Relaxed structures: Fm-3m NaI(100) on Pm-3m SrZrO3(100)

4 cells of NaI(100) on 5 of SrZrO3(100), with [01-1] along [012]; the film is strained by +2.6% and +2.6% in the plane and −0.9% along its normal. The learned potential PET-MAD placed the film on the substrate, for up to three pairs of terminations. DFT then relaxed up to 6 Å on each side of the interface, with the rest of the substrate held and the rest of the film rigid, and the same atoms of each slab alone.

The interface (24 I, 24 Na, 75 O, 25 Sr and 25 Zr atoms), relaxed in r2SCAN+rVV10:
173
Lattice="4.1398 8.2797 0 -8.2797 4.1398 0 0 0 50.4" pbc="T T F"
O -2.088 2.053 6.598
O -6.228 6.193 6.598
O -2.088 6.193 6.598
O 2.052 6.193 6.598
O -2.088 10.333 6.598
Sr -8.268 4.151 6.909
Sr -4.128 4.151 6.909
Sr 0.012 4.151 6.909
Sr -4.128 8.29 6.909
Sr 0.012 8.29 6.909
Zr -2.071 2.069 8.623
Zr -6.21 6.209 8.623
Zr -2.071 6.209 8.623
Zr 2.069 6.209 8.623
Zr -2.071 10.349 8.623
O -0.002 2.063 8.68
O -6.213 4.137 8.68
O -2.073 4.137 8.68
O 2.067 4.137 8.68
O -4.142 6.203 8.68
O -0.003 6.203 8.68
O -2.073 8.277 8.68
O 2.067 8.277 8.68
O -4.142 10.342 8.68
O -0.002 10.342 8.68
O -2.07 2.069 10.755
Sr -4.14 4.137 10.816
Sr 0 4.137 10.816
O -6.21 6.209 10.755
O -2.07 6.209 10.755
O 2.069 6.209 10.755
Sr -4.14 8.277 10.816
Sr 0 8.277 10.816
O -2.07 10.348 10.755
Sr -4.14 12.417 10.816
O -4.14 2.07 12.811
Zr -2.07 2.07 12.811
O 0 2.07 12.811
O -6.21 4.14 12.811
O -2.07 4.14 12.811
O 2.07 4.14 12.811
Zr -6.21 6.21 12.811
O -4.14 6.21 12.811
Zr -2.07 6.21 12.811
O 0 6.21 12.811
Zr 2.07 6.21 12.811
O -2.07 8.28 12.811
O 2.07 8.28 12.811
O -4.14 10.35 12.811
Zr -2.07 10.35 12.811
Sr 0 0 14.881
O -2.07 2.07 14.881
Sr -4.14 4.14 14.881
Sr 0 4.14 14.881
O -6.21 6.21 14.881
O -2.07 6.21 14.881
O 2.07 6.21 14.881
Sr -4.14 8.28 14.881
Sr 0 8.28 14.881
O -2.07 10.35 14.881
O -4.14 2.07 16.95
Zr -2.07 2.07 16.95
O 0 2.07 16.95
O -6.21 4.14 16.95
O -2.07 4.14 16.95
O 2.07 4.14 16.95
Zr -6.21 6.21 16.95
O -4.14 6.21 16.95
Zr -2.07 6.21 16.95
O 0 6.21 16.95
Zr 2.07 6.21 16.95
O -2.07 8.28 16.95
O 2.07 8.28 16.95
O -4.14 10.35 16.95
Zr -2.07 10.35 16.95
Sr 0 0 19.02
O -2.07 2.07 19.02
Sr -4.14 4.14 19.02
Sr 0 4.14 19.02
O -6.21 6.21 19.02
O -2.07 6.21 19.02
O 2.07 6.21 19.02
Sr -4.14 8.28 19.02
Sr 0 8.28 19.02
O -2.07 10.35 19.02
O -0.014 1.887 20.847
O -2.153 4.136 20.823
O -4.125 10.499 20.825
O 2 4.153 21.047
Zr -2.046 2.096 21.083
Zr -6.224 6.212 21.059
Zr -2.071 6.191 21.077
Zr 2.1 6.236 21.064
O -2.037 8.27 21.101
Zr -2.071 10.348 21.088
O -6.024 4.142 21.161
O 0.011 6.185 21.17
O -4.154 6.351 21.202
O 1.965 8.3 21.225
O 0.007 10.322 21.32
Sr 0.113 4.271 23.124
O -2.041 5.793 23.125
O 2.512 6.136 23.112
O -6.717 6.284 23.079
O -2.51 10.251 23.144
Sr -4.127 12.407 23.073
O -1.721 2.469 23.183
Sr -4.088 4.096 23.177
Sr -4.129 8.269 23.198
Sr 0 8.321 23.245
O -6.208 4.139 24.737
O -4.167 6.197 24.68
O 2.12 8.329 24.729
O -4.13 2.069 24.838
O 0.036 6.243 24.781
O -6.168 8.293 24.89
Zr -6.226 6.217 24.965
O -2.026 8.246 25.043
Zr -1.977 2.096 25.126
Zr -2.083 6.154 25.064
Zr 2.114 6.225 25.052
Zr -2.111 10.388 25.094
O 0.072 2.09 25.614
O -2.167 4.159 25.634
O -4.16 10.37 25.636
Na 0.584 2.286 27.929
Na -2.802 4.114 27.876
I 0.592 5.4 28.04
I -3.818 7.047 27.991
Na -0.872 8.24 27.99
Na -4.483 10.185 27.957
I -5.804 3.082 28.096
I 2.035 9.275 28.152
I -6.942 6.194 31.096
Na -1.764 1 31.248
Na -5.821 3.095 31.227
I -2.708 4.126 31.163
Na 0.404 5.205 31.183
Na -3.814 7.182 31.162
I -0.74 8.252 31.218
I -4.771 10.337 31.177
I -1.721 1.017 34.352
I -5.861 3.087 34.352
Na -2.756 4.122 34.352
I 0.349 5.157 34.352
Na -6.896 6.192 34.352
I -3.791 7.227 34.352
Na -0.686 8.262 34.352
Na -4.826 10.332 34.352
Na -1.721 1.017 37.514
Na -5.861 3.087 37.514
I -2.756 4.122 37.514
Na 0.349 5.157 37.514
I -6.896 6.192 37.514
Na -3.791 7.227 37.514
I -0.686 8.262 37.514
I -4.826 10.332 37.514
I -1.72 1.021 40.645
I -5.86 3.091 40.645
I 0.35 5.161 40.645
I -3.79 7.231 40.645
Na -2.742 4.132 40.704
Na -6.881 6.202 40.704
Na -0.672 8.272 40.704
Na -4.812 10.342 40.704
Na -1.716 1.022 43.722
Na -5.856 3.092 43.722
Na 0.354 5.162 43.722
Na -3.786 7.232 43.722
I -2.752 4.125 43.881
I -6.892 6.194 43.881
I -0.682 8.264 43.881
I -4.822 10.334 43.881

The strained slab of Fm-3m NaI(100) alone (24 I and 24 Na atoms), relaxed in r2SCAN+rVV10:
48
Lattice="4.1398 8.2797 0 -8.2797 4.1398 0 0 0 30.24" pbc="T T F"
I -1.686 1.014 7.172
I -5.825 3.083 7.172
I 0.384 5.153 7.172
I -3.756 7.223 7.172
Na -2.72 4.118 7.331
Na -6.86 6.188 7.331
Na -0.65 8.258 7.331
Na -4.79 10.328 7.331
Na -1.687 1.014 10.351
Na -5.826 3.083 10.351
I -2.722 4.121 10.409
Na 0.383 5.154 10.351
I -6.862 6.191 10.409
Na -3.756 7.223 10.351
I -0.652 8.261 10.409
I -4.792 10.33 10.409
I -1.688 1.012 13.539
I -5.828 3.082 13.539
Na -2.723 4.117 13.539
I 0.382 5.151 13.539
Na -6.863 6.186 13.539
I -3.758 7.221 13.539
Na -0.653 8.256 13.539
Na -4.793 10.326 13.539
Na -1.688 1.012 16.701
Na -5.828 3.082 16.701
I -2.723 4.117 16.701
Na 0.382 5.151 16.701
I -6.863 6.186 16.701
Na -3.758 7.221 16.701
I -0.653 8.256 16.701
I -4.793 10.326 16.701
I -1.687 1.015 19.831
I -5.827 3.085 19.831
I 0.383 5.155 19.831
I -3.757 7.225 19.831
Na -2.709 4.126 19.891
Na -6.849 6.196 19.891
Na -0.639 8.266 19.891
Na -4.779 10.336 19.891
Na -1.683 1.016 22.91
Na -5.823 3.086 22.91
Na 0.387 5.156 22.91
Na -3.753 7.226 22.91
I -2.72 4.119 23.068
I -6.86 6.189 23.068
I -0.65 8.259 23.068
I -4.79 10.329 23.068

The interface (24 I, 24 Na, 75 O, 25 Sr and 25 Zr atoms), relaxed in r2SCAN+rVV10:
173
Lattice="4.1398 8.2797 0 -8.2797 4.1398 0 0 0 50.4" pbc="T T F"
Zr -2.072 2.065 6.658
O 0.002 2.064 6.672
O -6.204 4.136 6.671
O -2.064 4.136 6.671
Zr -6.212 6.205 6.658
O -4.138 6.204 6.672
Zr -2.072 6.205 6.658
O 0.002 6.204 6.672
Zr 2.068 6.205 6.658
O -6.204 8.276 6.671
O -2.064 8.276 6.671
O 2.075 8.276 6.671
O -4.138 10.344 6.672
Zr -2.072 10.345 6.658
O 0.002 10.344 6.672
Sr -4.148 4.134 8.492
Sr -0.008 4.134 8.492
Sr -4.148 8.274 8.492
Sr -0.008 8.274 8.492
Sr 4.132 8.274 8.492
O -2.065 2.068 8.612
O -6.205 6.208 8.612
O -2.065 6.208 8.612
O 2.075 6.208 8.612
O -2.065 10.348 8.612
O -4.136 2.07 10.698
Zr -2.069 2.069 10.703
O 0.004 2.07 10.698
O -6.196 4.139 10.7
O -2.056 4.139 10.7
Zr -6.209 6.209 10.703
O -4.136 6.21 10.698
Zr -2.069 6.209 10.703
O 0.004 6.21 10.698
Zr 2.071 6.209 10.703
O -6.196 8.279 10.7
O -2.056 8.279 10.7
O 2.084 8.279 10.7
O -4.136 10.35 10.698
Zr -2.069 10.349 10.703
Sr 0 0 12.749
O -2.07 2.07 12.749
Sr -4.14 4.14 12.749
Sr 0 4.14 12.749
O -6.21 6.21 12.749
O -2.07 6.21 12.749
O 2.07 6.21 12.749
Sr -4.14 8.28 12.749
Sr 0 8.28 12.749
O -2.07 10.35 12.749
O -4.14 2.07 14.819
Zr -2.07 2.07 14.819
O 0 2.07 14.819
O -6.21 4.14 14.819
O -2.07 4.14 14.819
O 2.07 4.14 14.819
Zr -6.21 6.21 14.819
O -4.14 6.21 14.819
Zr -2.07 6.21 14.819
O 0 6.21 14.819
Zr 2.07 6.21 14.819
O -2.07 8.28 14.819
O 2.07 8.28 14.819
O -4.14 10.35 14.819
Zr -2.07 10.35 14.819
Sr 0 0 16.889
O -2.07 2.07 16.889
Sr -4.14 4.14 16.889
Sr 0 4.14 16.889
O -6.21 6.21 16.889
O -2.07 6.21 16.889
O 2.07 6.21 16.889
Sr -4.14 8.28 16.889
Sr 0 8.28 16.889
O -2.07 10.35 16.889
O -4.14 2.07 18.959
Zr -2.07 2.07 18.959
O 0 2.07 18.959
O -6.21 4.14 18.959
O -2.07 4.14 18.959
O 2.07 4.14 18.959
Zr -6.21 6.21 18.959
O -4.14 6.21 18.959
Zr -2.07 6.21 18.959
O 0 6.21 18.959
Zr 2.07 6.21 18.959
O -2.07 8.28 18.959
O 2.07 8.28 18.959
O -4.14 10.35 18.959
Zr -2.07 10.35 18.959
Sr -4.147 4.147 20.862
Sr -0.03 4.163 20.921
Sr 0.019 8.317 20.893
Sr 0.021 0.044 21.013
O -6.205 6.01 20.96
O -1.871 5.999 21.007
O 1.873 6.243 21.03
Sr -4.208 8.313 21.033
O -1.833 10.493 21.04
O -2.276 2.15 21.083
O -1.831 8.273 22.746
O 0.018 2.232 22.769
O -4.143 6.197 22.752
O -4.111 10.267 22.802
Zr -6.229 6.209 23.014
O -6.175 8.308 22.977
O 2.25 8.311 23.018
Zr -2.077 6.223 23.071
Zr 2.064 6.267 23.135
Zr -2.062 10.304 23.13
Zr -2.061 2.084 23.237
O -6.253 4.106 23.265
O -2.085 4.166 23.359
O 0.012 6.188 23.454
O -4.11 2.093 23.617
Sr 0.153 3.993 24.79
Sr -4.184 4.44 24.829
Sr -4.317 8.26 24.861
Sr -4.138 12.359 24.871
O -6.087 6.3 25.023
O -2.532 6.581 25.013
Sr -0.468 8.206 25.023
O -2.395 9.861 25.138
O -1.321 2.023 25.176
O 2.424 6.288 25.169
Na 2.143 6.565 27.43
Na -0.942 2.409 27.459
Na -2.582 9.63 27.468
I -3.852 2.152 27.804
I -0.826 5.651 27.797
I -7.6 4.133 28.122
I -5.142 7.947 28.111
Na -3.884 5.263 28.38
Na -3.394 1.814 31.135
I -0.311 2.878 31.107
Na -1.158 5.995 31.147
I 1.831 7.052 31.067
I -2.298 9.069 31.1
Na -7.525 3.907 31.22
Na -5.468 8.107 31.196
I -4.371 4.948 31.273
I -3.354 1.851 34.327
Na -0.249 2.886 34.327
I -7.494 3.92 34.327
Na -4.389 4.955 34.327
I -1.284 5.99 34.327
Na 1.821 7.025 34.327
I -5.424 8.06 34.327
Na -2.319 9.095 34.327
Na -3.354 1.851 37.489
I -0.249 2.886 37.489
Na -7.494 3.92 37.489
I -4.389 4.955 37.489
Na -1.284 5.99 37.489
I 1.821 7.025 37.489
Na -5.424 8.06 37.489
I -2.319 9.095 37.489
I -3.353 1.854 40.619
I -7.492 3.924 40.619
I -1.283 5.994 40.619
I -5.423 8.064 40.619
Na -0.235 2.895 40.678
Na -4.375 4.965 40.678
Na 1.835 7.035 40.678
Na -2.305 9.105 40.678
Na -3.349 1.855 43.697
Na -7.489 3.925 43.697
Na -1.279 5.995 43.697
Na -5.419 8.065 43.697
I -0.245 2.888 43.855
I -4.385 4.958 43.855
I 1.824 7.028 43.855
I -2.316 9.098 43.855
